Relaxed structures from a DFT study of N at the (21-31) twin boundary in hcp Ru

They can include metastable forms and reference structures, such as a clean host or a free molecule. Learned potentials proposed many of the starting structures, and made any amorphous part.

A periodic cell (NRu168), relaxed in r2SCAN with the first 24 atoms held:
169
Lattice="8.6692 6.1701 0 -6.474 6.1701 0 0 0 24.8674" pbc="T T T"
Ru -2.416 6.273 0.571
Ru 2.632 6.273 0.571
Ru 7.68 6.273 0.571
Ru -1.919 2.56 0.914
Ru 3.129 2.56 0.914
Ru 1.702 8.73 0.914
Ru -0.534 4.715 1.592
Ru 4.514 4.715 1.592
Ru 3.087 10.885 1.592
Ru 0.551 2.303 1.689
Ru -0.875 8.473 1.689
Ru 4.173 8.473 1.689
Ru -2.361 2.955 23.524
Ru 2.687 2.955 23.524
Ru -3.431 5.287 23.465
Ru 1.617 5.287 23.465
Ru 6.665 5.287 23.465
Ru 1.261 9.125 23.524
Ru 0.234 3.251 24.295
Ru -1.192 9.421 24.295
Ru 3.856 9.421 24.295
Ru -5.105 6.892 24.648
Ru -0.057 6.892 24.648
Ru 4.99 6.892 24.648
Ru -3.015 4.413 2.396
Ru 2.033 4.413 2.399
Ru 0.606 10.583 2.4
Ru -4.114 6.793 2.507
Ru 0.934 6.793 2.51
Ru 5.981 6.794 2.509
Ru -0.158 0.363 3.254
Ru -1.584 6.533 3.256
Ru 3.465 6.533 3.258
Ru -1.241 2.76 3.473
Ru 3.808 2.76 3.474
Ru 2.381 8.929 3.474
Ru 1.281 2.467 4.153
Ru -4.858 4.868 4.247
Ru -0.145 8.636 4.155
Ru 4.902 8.634 4.155
Ru 0.191 4.87 4.253
Ru 5.239 4.87 4.253
Ru -2.332 4.581 4.987
Ru 2.716 4.583 4.987
Ru 1.288 10.75 4.987
Ru -3.398 6.977 5.128
Ru 1.649 6.978 5.132
Ru 6.696 6.977 5.13
Ru 0.549 0.514 5.846
Ru -0.875 6.689 5.851
Ru 4.172 6.689 5.851
Ru -0.526 2.939 6.014
Ru -1.95 9.112 6.013
Ru 3.098 9.109 6.017
Ru 2.008 2.631 6.72
Ru 0.579 8.798 6.727
Ru 5.628 8.796 6.729
Ru -4.124 5.04 6.865
Ru 0.927 5.047 6.874
Ru 5.972 5.049 6.875
Ru -1.596 4.76 7.613
Ru 3.452 4.766 7.621
Ru 2.028 10.933 7.624
Ru -2.655 7.158 7.744
Ru 7.437 7.154 7.748
Ru 2.396 7.157 7.753
Ru -5.191 6.859 8.416
Ru -0.131 6.866 8.466
Ru 4.913 6.864 8.467
Ru 0.201 3.105 8.584
Ru -1.223 9.283 8.592
Ru 3.825 9.28 8.601
Ru -2.295 2.812 9.278
Ru 2.748 2.812 9.274
Ru 1.329 8.982 9.274
Ru -3.428 5.195 9.486
Ru 1.619 5.2 9.518
Ru 6.67 5.196 9.527
Ru -0.916 4.909 10.236
Ru -0.511 1.115 10.329
Ru 4.134 4.912 10.264
Ru -1.927 7.308 10.312
Ru 2.718 11.094 10.267
Ru 3.096 7.296 10.35
Ru -4.459 7.104 10.972
Ru 0.585 7.072 11.033
Ru 5.627 7.074 11.022
Ru 0.929 3.263 11.084
Ru -0.465 9.41 11.081
Ru 4.59 9.416 11.095
Ru 3.425 2.981 11.826
Ru 1.985 9.109 11.849
Ru -1.62 2.9 11.855
Ru -2.783 5.428 12.126
Ru 7.278 5.443 12.199
Ru 2.247 5.465 12.215
N -3.812 6.989 12.834
Ru -0.401 6.018 13.007
Ru 4.609 6.073 12.999
Ru -5.518 6.016 13.126
Ru 0.5 3.6 13.363
Ru 4.123 9.72 13.373
Ru -0.935 9.78 13.359
Ru 2.724 7.625 14.037
Ru -0.92 1.461 14.053
Ru -1.981 3.867 14.12
Ru 3.059 3.889 14.125
Ru -2.385 7.65 14.054
Ru 1.642 10.037 14.116
Ru 0.163 7.912 14.844
Ru 1.553 1.755 14.899
Ru 6.298 5.539 14.95
Ru 5.206 7.922 14.856
Ru 1.255 5.547 14.967
Ru -3.784 5.5 15.058
Ru -1.268 5.816 15.701
Ru 3.775 5.804 15.71
Ru 2.329 11.977 15.712
Ru -0.191 3.412 15.93
Ru -1.622 9.575 15.918
Ru 3.428 9.581 15.935
Ru -2.704 3.695 16.616
Ru 2.339 3.705 16.611
Ru 0.907 9.871 16.601
Ru -3.039 7.475 16.733
Ru 1.998 7.469 16.705
Ru 7.045 7.469 16.716
Ru 0.906 1.591 17.449
Ru -0.519 7.763 17.439
Ru 4.525 7.76 17.444
Ru -4.504 5.363 17.586
Ru 0.544 5.366 17.584
Ru 5.594 5.364 17.586
Ru -1.973 5.655 18.309
Ru 3.07 5.66 18.303
Ru 1.641 11.825 18.315
Ru -0.899 3.237 18.471
Ru 4.152 3.241 18.47
Ru 2.718 9.409 18.468
Ru -3.43 3.55 19.181
Ru 1.621 3.548 19.179
Ru 0.191 9.719 19.177
Ru -3.773 7.3 19.333
Ru 1.275 7.302 19.326
Ru 6.322 7.301 19.329
Ru 0.175 1.414 20.081
Ru -1.25 7.584 20.076
Ru 3.796 7.586 20.076
Ru -5.243 5.194 20.212
Ru -0.193 5.194 20.205
Ru 4.853 5.195 20.204
Ru -2.709 5.489 20.921
Ru 2.339 5.49 20.92
Ru 7.385 5.489 20.922
Ru -1.622 3.072 21.041
Ru 3.426 3.072 21.039
Ru 1.999 9.242 21.039
Ru 0.877 3.368 21.725
Ru -0.549 9.539 21.724
Ru 4.498 9.538 21.725
Ru -4.461 7.159 21.977
Ru 0.587 7.16 21.974
Ru 5.634 7.159 21.975
Ru -0.504 1.275 22.708
Ru -1.928 7.446 22.704
Ru 3.119 7.444 22.704
Ru -0.89 5.059 22.802
Ru 4.158 5.059 22.803
Ru 2.731 11.229 22.804

A periodic cell (NRu168), relaxed in r2SCAN with the first 24 atoms held:
169
Lattice="8.6692 6.1701 0 -6.474 6.1701 0 0 0 24.8674" pbc="T T T"
Ru -2.416 6.273 0.571
Ru 2.632 6.273 0.571
Ru 7.68 6.273 0.571
Ru -1.919 2.56 0.914
Ru 3.129 2.56 0.914
Ru 1.702 8.73 0.914
Ru -0.534 4.715 1.592
Ru 4.514 4.715 1.592
Ru 3.087 10.885 1.592
Ru 0.551 2.303 1.689
Ru -0.875 8.473 1.689
Ru 4.173 8.473 1.689
Ru -2.361 2.955 23.524
Ru 2.687 2.955 23.524
Ru -3.431 5.287 23.465
Ru 1.617 5.287 23.465
Ru 6.665 5.287 23.465
Ru 1.261 9.125 23.524
Ru 0.234 3.251 24.295
Ru -1.192 9.421 24.295
Ru 3.856 9.421 24.295
Ru -5.105 6.892 24.648
Ru -0.057 6.892 24.648
Ru 4.99 6.892 24.648
Ru -3.017 4.414 2.397
Ru 2.031 4.414 2.398
Ru 0.605 10.584 2.398
Ru -4.117 6.794 2.509
Ru 0.931 6.794 2.509
Ru 5.979 6.795 2.509
Ru -0.162 0.365 3.255
Ru -1.587 6.534 3.255
Ru 3.461 6.534 3.257
Ru -1.246 2.762 3.472
Ru 3.804 2.761 3.473
Ru 2.377 8.931 3.474
Ru 1.274 2.469 4.153
Ru -4.865 4.871 4.247
Ru -0.15 8.639 4.156
Ru 4.896 8.638 4.155
Ru 0.184 4.872 4.254
Ru 5.233 4.872 4.253
Ru -2.342 4.584 4.987
Ru 2.709 4.585 4.986
Ru 1.282 10.754 4.988
Ru -3.407 6.981 5.127
Ru 1.642 6.982 5.133
Ru 6.69 6.98 5.132
Ru -0.883 6.694 5.85
Ru 4.164 6.691 5.85
Ru 0.544 0.52 5.85
Ru -0.535 2.942 6.012
Ru -1.958 9.116 6.013
Ru 3.087 9.112 6.013
Ru 1.992 2.635 6.719
Ru 0.568 8.805 6.73
Ru 5.617 8.801 6.729
Ru -4.135 5.051 6.878
Ru 0.915 5.051 6.872
Ru 5.965 5.056 6.872
Ru -1.606 4.764 7.611
Ru 3.443 4.768 7.625
Ru 2.01 10.937 7.622
Ru -2.673 7.164 7.737
Ru 7.431 7.159 7.75
Ru 2.388 7.16 7.751
Ru -5.196 6.876 8.463
Ru -0.142 6.864 8.46
Ru 4.902 6.868 8.467
Ru 0.179 3.115 8.582
Ru -1.241 9.271 8.601
Ru 3.808 9.281 8.598
Ru -2.312 2.817 9.273
Ru 2.717 2.839 9.254
Ru 1.316 8.984 9.279
Ru -3.451 5.186 9.467
Ru 1.596 5.216 9.523
Ru 6.659 5.205 9.52
Ru -0.918 4.912 10.235
Ru -0.546 1.124 10.339
Ru 4.121 4.924 10.252
Ru 3.07 7.297 10.347
Ru -1.939 7.353 10.275
Ru 2.707 11.101 10.255
Ru -4.492 7.075 11.031
Ru 5.613 7.073 11.03
Ru 0.9 3.267 11.072
Ru 0.565 7.084 11.051
Ru -0.464 9.442 11.09
Ru 4.571 9.424 11.072
Ru 3.366 3.023 11.837
Ru -1.635 2.918 11.864
Ru 1.999 9.113 11.853
N -2.698 7.247 12.123
Ru 2.231 5.483 12.233
Ru 7.29 5.467 12.223
Ru -2.872 5.311 12.283
Ru -5.509 6.007 13.033
Ru -0.384 5.995 13.049
Ru 4.615 6.061 13.011
Ru 0.53 3.555 13.366
Ru 4.122 9.737 13.38
Ru -0.903 9.793 13.357
Ru -0.887 1.436 14.047
Ru 2.729 7.607 14.041
Ru -1.961 3.83 14.142
Ru 3.079 3.884 14.144
Ru -2.291 7.616 14.07
Ru 1.651 10.023 14.128
Ru 1.599 1.731 14.868
Ru 0.179 7.909 14.851
Ru 5.219 7.906 14.857
Ru -3.794 5.51 14.981
Ru 1.268 5.526 14.97
Ru 6.316 5.536 14.959
Ru -1.27 5.803 15.701
Ru 3.788 5.795 15.719
Ru 2.357 11.964 15.711
Ru -0.165 3.395 15.936
Ru -1.606 9.568 15.92
Ru 3.443 9.572 15.931
Ru -2.693 3.693 16.615
Ru 2.354 3.694 16.609
Ru 0.92 9.863 16.606
Ru -3.033 7.456 16.724
Ru 2.012 7.462 16.709
Ru 7.063 7.464 16.709
Ru 0.92 1.581 17.449
Ru -0.51 7.753 17.442
Ru 4.538 7.755 17.444
Ru -4.493 5.355 17.59
Ru 0.556 5.355 17.586
Ru 5.605 5.36 17.589
Ru -1.967 5.645 18.309
Ru 3.082 5.651 18.305
Ru 1.652 11.819 18.308
Ru -0.888 3.231 18.471
Ru 4.159 3.231 18.47
Ru 2.73 9.399 18.47
Ru -3.422 3.542 19.182
Ru 1.627 3.543 19.181
Ru 0.2 9.712 19.178
Ru -3.764 7.295 19.333
Ru 1.284 7.295 19.328
Ru 6.332 7.295 19.328
Ru 0.183 1.41 20.078
Ru -1.242 7.58 20.078
Ru 3.804 7.58 20.078
Ru -5.237 5.189 20.206
Ru -0.188 5.19 20.205
Ru 4.859 5.189 20.204
Ru -2.704 5.484 20.922
Ru 2.344 5.485 20.921
Ru 7.391 5.485 20.922
Ru -1.616 3.067 21.042
Ru 3.433 3.068 21.041
Ru 2.005 9.237 21.039
Ru 0.881 3.366 21.725
Ru -0.544 9.536 21.724
Ru 4.502 9.536 21.725
Ru -4.458 7.157 21.975
Ru 0.59 7.157 21.975
Ru 5.638 7.158 21.976
Ru -0.5 1.273 22.707
Ru -1.926 7.443 22.706
Ru 3.121 7.443 22.705
Ru -0.889 5.058 22.804
Ru 4.159 5.058 22.803
Ru 2.733 11.228 22.804

A periodic cell (NRu168), relaxed in r2SCAN with the first 24 atoms held:
169
Lattice="8.6692 6.1701 0 -6.474 6.1701 0 0 0 24.8674" pbc="T T T"
Ru -2.416 6.273 0.571
Ru 2.632 6.273 0.571
Ru 7.68 6.273 0.571
Ru -1.919 2.56 0.914
Ru 3.129 2.56 0.914
Ru 1.702 8.73 0.914
Ru -0.534 4.715 1.592
Ru 4.514 4.715 1.592
Ru 3.087 10.885 1.592
Ru 0.551 2.303 1.689
Ru -0.875 8.473 1.689
Ru 4.173 8.473 1.689
Ru -2.361 2.955 23.524
Ru 2.687 2.955 23.524
Ru -3.431 5.287 23.465
Ru 1.617 5.287 23.465
Ru 6.665 5.287 23.465
Ru 1.261 9.125 23.524
Ru 0.234 3.251 24.295
Ru -1.192 9.421 24.295
Ru 3.856 9.421 24.295
Ru -5.105 6.892 24.648
Ru -0.057 6.892 24.648
Ru 4.99 6.892 24.648
Ru -3.017 4.412 2.399
Ru 2.031 4.412 2.401
Ru 0.604 10.582 2.4
Ru -4.117 6.792 2.51
Ru 0.932 6.793 2.51
Ru 5.978 6.791 2.509
Ru -0.162 0.361 3.258
Ru -1.587 6.531 3.258
Ru 3.46 6.531 3.26
Ru -1.245 2.759 3.474
Ru 3.803 2.757 3.476
Ru 2.377 8.928 3.476
Ru 1.276 2.464 4.156
Ru -0.151 8.633 4.158
Ru 4.896 8.633 4.159
Ru -4.863 4.868 4.255
Ru 0.184 4.867 4.256
Ru 5.233 4.867 4.256
Ru -2.341 4.58 4.99
Ru 2.708 4.578 4.992
Ru 1.281 10.748 4.994
Ru -3.407 6.975 5.134
Ru 1.643 6.975 5.136
Ru 6.689 6.975 5.135
Ru 0.543 0.515 5.851
Ru -0.885 6.684 5.854
Ru 4.165 6.686 5.854
Ru -0.537 2.933 6.01
Ru -1.959 9.104 6.017
Ru 3.087 9.104 6.018
Ru 1.993 2.621 6.73
Ru 0.57 8.794 6.731
Ru 5.615 8.792 6.731
Ru -4.137 5.043 6.878
Ru 0.914 5.043 6.877
Ru 5.959 5.042 6.88
Ru -1.611 4.755 7.625
Ru 3.442 4.755 7.626
Ru 2.012 10.926 7.625
Ru 7.431 7.152 7.746
Ru -2.663 7.152 7.753
Ru 2.384 7.154 7.755
Ru -5.198 6.851 8.472
Ru -0.143 6.858 8.469
Ru 4.898 6.856 8.478
Ru 0.189 3.105 8.594
Ru -1.235 9.274 8.594
Ru 3.81 9.274 8.599
Ru -2.316 2.808 9.277
Ru 2.748 2.814 9.269
Ru 1.31 8.978 9.277
Ru -3.441 5.188 9.526
Ru 1.609 5.191 9.516
Ru 6.652 5.19 9.534
Ru -0.568 1.112 10.329
Ru -0.925 4.91 10.251
Ru 4.112 4.901 10.273
Ru -1.965 7.288 10.338
Ru 2.697 11.082 10.28
Ru 3.08 7.287 10.357
Ru 0.916 3.25 11.026
Ru -4.509 7.055 11.011
Ru 0.566 7.069 11.029
Ru 5.616 7.065 11.035
Ru -0.481 9.403 11.081
Ru 4.559 9.398 11.082
Ru -1.653 2.939 11.859
Ru 3.38 2.868 11.882
Ru 1.969 9.094 11.857
Ru -2.808 5.453 12.212
Ru 2.23 5.45 12.22
Ru 7.275 5.459 12.205
N 1.675 2.118 12.683
Ru -0.434 6.062 12.997
Ru 4.612 6.057 13.014
Ru -5.511 5.962 13.062
Ru -0.914 9.763 13.348
Ru 0.47 3.645 13.417
Ru 4.137 9.743 13.354
Ru -0.938 1.449 14.033
Ru 2.731 7.622 14.038
Ru -1.99 3.87 14.129
Ru 3.116 3.906 14.146
Ru -2.269 7.631 14.074
Ru 1.663 10.047 14.117
Ru 1.625 1.745 14.76
Ru 0.174 7.929 14.852
Ru 5.213 7.921 14.853
Ru -3.766 5.525 14.969
Ru 6.318 5.543 14.95
Ru 1.268 5.557 14.957
Ru -1.257 5.801 15.712
Ru 3.788 5.812 15.708
Ru 2.366 11.992 15.7
Ru -0.176 3.392 15.916
Ru -1.596 9.583 15.931
Ru 3.447 9.586 15.925
Ru -2.695 3.706 16.61
Ru 2.351 3.706 16.6
Ru 0.928 9.882 16.596
Ru -3.045 7.469 16.692
Ru 2.018 7.475 16.707
Ru 7.065 7.471 16.711
Ru -0.507 7.763 17.438
Ru 4.539 7.765 17.443
Ru 0.913 1.589 17.45
Ru -4.494 5.368 17.585
Ru 0.558 5.363 17.583
Ru 5.607 5.369 17.585
Ru -1.968 5.66 18.3
Ru 3.08 5.655 18.299
Ru 1.653 11.827 18.304
Ru -0.889 3.241 18.472
Ru 4.157 3.238 18.463
Ru 2.731 9.41 18.464
Ru 1.626 3.549 19.175
Ru -3.421 3.55 19.176
Ru 0.201 9.719 19.174
Ru -3.762 7.305 19.326
Ru 1.285 7.301 19.323
Ru 6.331 7.303 19.326
Ru 0.185 1.417 20.069
Ru -1.243 7.587 20.072
Ru 3.805 7.587 20.075
Ru -5.235 5.195 20.201
Ru -0.188 5.195 20.201
Ru 4.859 5.194 20.2
Ru -2.703 5.49 20.918
Ru 2.344 5.489 20.918
Ru 7.392 5.49 20.919
Ru -1.616 3.072 21.039
Ru 3.432 3.073 21.038
Ru 2.005 9.243 21.038
Ru 0.881 3.37 21.724
Ru -0.544 9.54 21.722
Ru 4.502 9.54 21.724
Ru -4.458 7.159 21.971
Ru 0.59 7.16 21.972
Ru 5.637 7.16 21.974
Ru -0.5 1.274 22.705
Ru -1.926 7.445 22.702
Ru 3.121 7.445 22.702
Ru -0.887 5.06 22.801
Ru 4.159 5.06 22.801
Ru 2.733 11.23 22.801

A periodic cell (NRu168), relaxed in r2SCAN with the first 24 atoms held:
169
Lattice="8.6692 6.1701 0 -6.474 6.1701 0 0 0 24.8674" pbc="T T T"
Ru -2.416 6.273 0.571
Ru 2.632 6.273 0.571
Ru 7.68 6.273 0.571
Ru -1.919 2.56 0.914
Ru 3.129 2.56 0.914
Ru 1.702 8.73 0.914
Ru -0.534 4.715 1.592
Ru 4.514 4.715 1.592
Ru 3.087 10.885 1.592
Ru 0.551 2.303 1.689
Ru -0.875 8.473 1.689
Ru 4.173 8.473 1.689
Ru -2.361 2.955 23.524
Ru 2.687 2.955 23.524
Ru -3.431 5.287 23.465
Ru 1.617 5.287 23.465
Ru 6.665 5.287 23.465
Ru 1.261 9.125 23.524
Ru 0.234 3.251 24.295
Ru -1.192 9.421 24.295
Ru 3.856 9.421 24.295
Ru -5.105 6.892 24.648
Ru -0.057 6.892 24.648
Ru 4.99 6.892 24.648
Ru -3.018 4.413 2.397
Ru 2.029 4.414 2.398
Ru 0.603 10.583 2.397
Ru -4.118 6.793 2.509
Ru 0.93 6.793 2.508
Ru 5.977 6.794 2.508
Ru -0.165 0.364 3.255
Ru -1.59 6.533 3.254
Ru 3.459 6.533 3.256
Ru -1.249 2.76 3.471
Ru 3.8 2.76 3.471
Ru 2.374 8.929 3.473
Ru 1.271 2.467 4.154
Ru -4.87 4.869 4.245
Ru -0.154 8.637 4.155
Ru 4.892 8.636 4.155
Ru 0.18 4.871 4.252
Ru 5.229 4.87 4.253
Ru -2.347 4.582 4.984
Ru 2.704 4.583 4.986
Ru 1.276 10.751 4.987
Ru -3.411 6.979 5.125
Ru 1.637 6.98 5.132
Ru 6.683 6.977 5.13
Ru 0.537 0.516 5.847
Ru -0.887 6.691 5.847
Ru 4.158 6.688 5.851
Ru -0.54 2.941 6.01
Ru -1.963 9.111 6.012
Ru 3.082 9.109 6.013
Ru 1.989 2.632 6.718
Ru 0.563 8.801 6.729
Ru 5.612 8.799 6.725
Ru -4.142 5.047 6.877
Ru 0.908 5.05 6.872
Ru 5.958 5.052 6.872
Ru -1.617 4.764 7.611
Ru 3.437 4.758 7.623
Ru 2.005 10.935 7.618
Ru -2.681 7.156 7.729
Ru 2.378 7.154 7.75
Ru 7.421 7.158 7.748
Ru -5.206 6.868 8.455
Ru -0.157 6.86 8.466
Ru 4.891 6.863 8.469
Ru 0.179 3.107 8.575
Ru -1.246 9.265 8.601
Ru 3.804 9.28 8.586
Ru -2.321 2.818 9.27
Ru 2.722 2.813 9.27
Ru 1.307 8.987 9.273
Ru -3.462 5.198 9.48
Ru 1.598 5.198 9.509
Ru 6.647 5.202 9.516
Ru -0.918 4.9 10.219
Ru 4.111 4.916 10.249
Ru 2.689 11.086 10.245
Ru -0.552 1.126 10.329
Ru 3.063 7.29 10.35
Ru -1.953 7.356 10.334
Ru -4.529 7.069 11.028
Ru 0.593 7.085 11.016
Ru 5.611 7.066 11.025
Ru 0.903 3.252 11.057
Ru 4.549 9.409 11.065
Ru -0.477 9.45 11.089
Ru -1.656 2.915 11.868
Ru 3.337 2.98 11.867
Ru 1.982 9.112 11.857
Ru -2.842 5.346 12.229
Ru 2.22 5.466 12.225
Ru 7.317 5.48 12.218
N -1.837 7.01 12.276
Ru -0.357 5.924 13.045
Ru -5.456 6.047 13.022
Ru 4.612 6.07 13.008
Ru 0.571 3.503 13.362
Ru 4.141 9.732 13.366
Ru -0.903 9.806 13.358
Ru 2.736 7.613 14.043
Ru -2.322 7.668 14.038
Ru -0.875 1.433 14.056
Ru -1.936 3.836 14.14
Ru 3.097 3.893 14.146
Ru 1.669 10.037 14.123
Ru 1.625 1.727 14.884
Ru 0.202 7.922 14.861
Ru 5.227 7.912 14.855
Ru -3.781 5.505 14.984
Ru 1.288 5.52 14.99
Ru 6.326 5.539 14.957
Ru -1.25 5.802 15.713
Ru 3.801 5.803 15.723
Ru 2.367 11.968 15.716
Ru -0.158 3.397 15.934
Ru -1.596 9.566 15.924
Ru 3.455 9.581 15.929
Ru -2.683 3.694 16.611
Ru 2.365 3.696 16.617
Ru 0.928 9.861 16.6
Ru -3.024 7.462 16.745
Ru 2.025 7.465 16.71
Ru 7.073 7.464 16.709
Ru -0.499 7.754 17.443
Ru 4.548 7.757 17.444
Ru 0.926 1.585 17.456
Ru -4.479 5.358 17.587
Ru 0.565 5.355 17.589
Ru 5.617 5.36 17.589
Ru -1.959 5.646 18.309
Ru 3.091 5.653 18.307
Ru 1.663 11.822 18.308
Ru -0.88 3.233 18.472
Ru 4.171 3.232 18.473
Ru 2.738 9.401 18.467
Ru -3.414 3.544 19.182
Ru 1.635 3.545 19.183
Ru 0.209 9.715 19.179
Ru -3.757 7.295 19.337
Ru 1.291 7.296 19.329
Ru 6.337 7.296 19.328
Ru 0.187 1.41 20.079
Ru -1.235 7.581 20.08
Ru 3.809 7.582 20.078
Ru -5.231 5.19 20.209
Ru -0.182 5.19 20.208
Ru 4.866 5.19 20.206
Ru -2.699 5.484 20.925
Ru 2.349 5.485 20.922
Ru 7.396 5.485 20.922
Ru -1.612 3.068 21.043
Ru 3.437 3.068 21.044
Ru 2.01 9.238 21.04
Ru 0.884 3.366 21.727
Ru -0.541 9.537 21.724
Ru 4.506 9.536 21.725
Ru -4.455 7.157 21.975
Ru 0.594 7.158 21.975
Ru 5.641 7.158 21.975
Ru -0.498 1.274 22.708
Ru -1.924 7.443 22.707
Ru 3.124 7.444 22.705
Ru -0.887 5.058 22.804
Ru 4.161 5.058 22.803
Ru 2.734 11.228 22.804

A periodic cell (NRu168), relaxed in r2SCAN with the first 24 atoms held:
169
Lattice="8.6692 6.1701 0 -6.474 6.1701 0 0 0 24.8674" pbc="T T T"
Ru -2.416 6.273 0.571
Ru 2.632 6.273 0.571
Ru 7.68 6.273 0.571
Ru -1.919 2.56 0.914
Ru 3.129 2.56 0.914
Ru 1.702 8.73 0.914
Ru -0.534 4.715 1.592
Ru 4.514 4.715 1.592
Ru 3.087 10.885 1.592
Ru 0.551 2.303 1.689
Ru -0.875 8.473 1.689
Ru 4.173 8.473 1.689
Ru -2.361 2.955 23.524
Ru 2.687 2.955 23.524
Ru -3.431 5.287 23.465
Ru 1.617 5.287 23.465
Ru 6.665 5.287 23.465
Ru 1.261 9.125 23.524
Ru 0.234 3.251 24.295
Ru -1.192 9.421 24.295
Ru 3.856 9.421 24.295
Ru -5.105 6.892 24.648
Ru -0.057 6.892 24.648
Ru 4.99 6.892 24.648
Ru -3.018 4.412 2.398
Ru 2.03 4.412 2.399
Ru 0.603 10.581 2.399
Ru -4.118 6.791 2.509
Ru 0.93 6.792 2.511
Ru 5.977 6.791 2.507
Ru -0.165 0.361 3.255
Ru -1.589 6.531 3.258
Ru 3.458 6.531 3.258
Ru -1.247 2.757 3.471
Ru 3.801 2.756 3.474
Ru 2.374 8.925 3.474
Ru 1.272 2.463 4.159
Ru -0.154 8.632 4.158
Ru 4.894 8.631 4.157
Ru -4.865 4.867 4.252
Ru 0.181 4.866 4.253
Ru 5.229 4.866 4.251
Ru -2.344 4.577 4.99
Ru 2.704 4.577 4.991
Ru 1.28 10.746 4.99
Ru -3.409 6.975 5.134
Ru 1.639 6.974 5.132
Ru 6.688 6.975 5.134
Ru 0.545 0.514 5.848
Ru -0.887 6.681 5.855
Ru 4.16 6.683 5.853
Ru -0.536 2.932 6.017
Ru -1.965 9.103 6.015
Ru 3.082 9.103 6.018
Ru 1.99 2.622 6.732
Ru 0.565 8.792 6.728
Ru 5.612 8.797 6.724
Ru -4.138 5.043 6.876
Ru 0.91 5.036 6.882
Ru 5.956 5.038 6.877
Ru -1.614 4.751 7.625
Ru 3.436 4.754 7.621
Ru 2.007 10.929 7.624
Ru 7.413 7.146 7.716
Ru 2.379 7.149 7.754
Ru -2.672 7.15 7.753
Ru -5.214 6.85 8.473
Ru -0.153 6.858 8.469
Ru 4.896 6.858 8.466
Ru 0.184 3.106 8.596
Ru -1.239 9.272 8.588
Ru 3.804 9.269 8.584
Ru -2.317 2.791 9.272
Ru 2.736 2.815 9.285
Ru 1.301 8.981 9.274
Ru -3.445 5.179 9.507
Ru 1.601 5.192 9.512
Ru 6.652 5.205 9.523
Ru 4.11 4.91 10.247
Ru -0.927 4.909 10.253
Ru -1.967 7.283 10.336
Ru 3.071 7.29 10.348
Ru 2.7 11.054 10.26
Ru -0.559 1.122 10.397
Ru -4.441 7.059 10.994
Ru 0.565 7.054 11.021
Ru 5.587 7.059 11.046
Ru 0.937 3.203 11.1
Ru -0.493 9.404 11.07
Ru 4.531 9.399 11.068
Ru 3.434 2.924 11.854
Ru -1.731 2.996 11.86
Ru 1.95 9.076 11.869
N 0.258 1.501 12.199
Ru 2.244 5.435 12.213
Ru 7.257 5.392 12.19
Ru -2.812 5.477 12.212
Ru 4.61 6.05 13.017
Ru -0.435 6.076 13.007
Ru -5.475 5.983 13.096
Ru 0.504 3.663 13.398
Ru 4.173 9.708 13.354
Ru -0.906 9.763 13.365
Ru -0.875 1.465 13.975
Ru -2.31 7.624 14.044
Ru -1.976 3.898 14.141
Ru 3.088 3.864 14.122
Ru 2.74 7.627 14.053
Ru 1.685 10.046 14.121
Ru 1.618 1.752 14.877
Ru 1.276 5.543 14.945
Ru 0.178 7.92 14.852
Ru 5.239 7.916 14.856
Ru -3.763 5.528 14.989
Ru 6.32 5.54 14.957
Ru -1.254 5.817 15.717
Ru 3.791 5.808 15.706
Ru 2.367 11.985 15.702
Ru -0.177 3.409 15.925
Ru -1.595 9.586 15.919
Ru 3.459 9.579 15.923
Ru -2.689 3.705 16.616
Ru 2.358 3.706 16.602
Ru 0.933 9.88 16.593
Ru -3.026 7.476 16.711
Ru 2.022 7.476 16.709
Ru 7.072 7.475 16.717
Ru 0.922 1.596 17.444
Ru -0.502 7.768 17.441
Ru 4.546 7.764 17.441
Ru -4.487 5.367 17.587
Ru 0.564 5.367 17.581
Ru 5.612 5.368 17.579
Ru -1.961 5.661 18.303
Ru 3.086 5.661 18.303
Ru 1.658 11.826 18.308
Ru -0.884 3.239 18.474
Ru 4.163 3.242 18.466
Ru 2.735 9.411 18.463
Ru -3.417 3.553 19.178
Ru 1.632 3.552 19.177
Ru 0.206 9.722 19.175
Ru -3.76 7.303 19.328
Ru 1.287 7.304 19.326
Ru 6.337 7.304 19.325
Ru 0.188 1.416 20.077
Ru -1.24 7.589 20.075
Ru 3.808 7.588 20.073
Ru -5.232 5.196 20.205
Ru -0.184 5.196 20.203
Ru 4.863 5.197 20.203
Ru -2.701 5.49 20.92
Ru 2.347 5.492 20.919
Ru 7.395 5.491 20.92
Ru -1.614 3.073 21.04
Ru 3.434 3.074 21.038
Ru 2.008 9.244 21.038
Ru 0.884 3.371 21.723
Ru -0.542 9.541 21.722
Ru 4.504 9.54 21.724
Ru -4.455 7.161 21.973
Ru 0.592 7.161 21.973
Ru 5.639 7.16 21.974
Ru -0.499 1.276 22.705
Ru -1.925 7.447 22.703
Ru 3.123 7.446 22.703
Ru -0.887 5.06 22.802
Ru 4.161 5.06 22.801
Ru 2.733 11.23 22.803
